Relaxed crystal structures

Pb2FeMoO6 (C2/m), relaxed in r2SCAN+U:
{"group": "C2/m", "cell": {"a": 9.654, "b": 5.677, "c": 5.729, "beta": 126.34}, "sites": [["Pb", "4i", 0.2506, 0, 0.7311], ["Fe", "2a", 0, 0, 0], ["Mo", "2d", 0, 0.5, 0.5], ["O", "4i", 0.2602, 0, 0.2094], ["O", "8j", 0.0352, 0.2512, 0.2848]]}

Ir2MoO6 (P42/mnm), relaxed in r2SCAN+U:
{"group": "P4_2/mnm", "cell": {"a": 4.548, "c": 9.498}, "sites": [["Mo", "2a", 0, 0, 0], ["Ir", "4e", 0, 0, 0.3322], ["O", "4f", 0.3078, 0.3078, 0], ["O", "8j", 0.3053, 0.3053, 0.334]]}

Sn2TaMoO6 (Fm-3m), relaxed in r2SCAN+U:
{"group": "Fm-3m", "cell": {"a": 8.11}, "sites": [["Sn", "8c", 0.25, 0.25, 0.25], ["Ta", "4b", 0.5, 0.5, 0.5], ["Mo", "4a", 0, 0, 0], ["O", "24e", 0.2566, 0, 0]]}

PdMoO4 (Cmmm), relaxed in r2SCAN+U:
{"group": "Cmmm", "cell": {"a": 6.448, "b": 6.45, "c": 3.204}, "sites": [["Pd", "2a", 0, 0, 0], ["Mo", "2c", 0.5, 0, 0.5], ["O", "4h", 0.204, 0, 0.5], ["O", "4i", 0, 0.309, 0]]}

LiMo2O6 (P-1), relaxed in r2SCAN+U:
{"group": "P-1", "cell": {"a": 4.761, "b": 4.775, "c": 8.887, "alpha": 90.22, "beta": 93.68, "gamma": 91.13}, "sites": [["Li", "1a", 0, 0, 0], ["Li", "1h", 0.5, 0.5, 0.5], ["Mo", "2i", 0.0131, 0.9551, 0.6737], ["Mo", "2i", 0.4569, 0.5342, 0.1773], ["O", "2i", 0.1902, 0.2335, 0.1716], ["O", "2i", 0.1912, 0.1737, 0.4948], ["O", "2i", 0.2126, 0.1943, 0.8107], ["O", "2i", 0.296, 0.7204, 0.3202], ["O", "2i", 0.3054, 0.6826, 0.6855], ["O", "2i", 0.3283, 0.6872, 0.0024]]}

Rh2MoO6 (P42/mnm), relaxed in r2SCANh:
{"group": "P4_2/mnm", "cell": {"a": 4.597, "c": 9.042}, "sites": [["Mo", "2a", 0, 0, 0], ["Rh", "4e", 0, 0, 0.3319], ["O", "4f", 0.3013, 0.3013, 0], ["O", "8j", 0.3043, 0.3043, 0.3443]]}

Nb2MoO3 (P4/mmm), relaxed in r2SCAN+U:
{"group": "P4/mmm", "cell": {"a": 4.234, "c": 4.144}, "sites": [["Mo", "1c", 0.5, 0.5, 0], ["Nb", "2e", 0, 0.5, 0.5], ["O", "2f", 0, 0.5, 0], ["O", "1b", 0, 0, 0.5]]}

PdRh3Mo2O12 (Cmm2), relaxed in r2SCAN+U:
{"group": "Cmm2", "cell": {"a": 6.449, "b": 6.436, "c": 9.324}, "sites": [["Mo", "2a", 0, 0, 0], ["Pd", "2a", 0, 0, 0.3329], ["Rh", "2a", 0, 0, 0.6687], ["Mo", "2b", 0, 0.5, 0.5005], ["Rh", "2b", 0, 0.5, 0.8323], ["Rh", "2b", 0, 0.5, 0.1673], ["O", "4d", 0.3019, 0, -0.0002], ["O", "4d", 0.3093, 0, 0.3355], ["O", "4d", 0.3069, 0, 0.6644], ["O", "4e", 0, 0.1986, 0.5014], ["O", "4e", 0, 0.1942, 0.8357], ["O", "4e", 0, 0.1943, 0.1629]]}
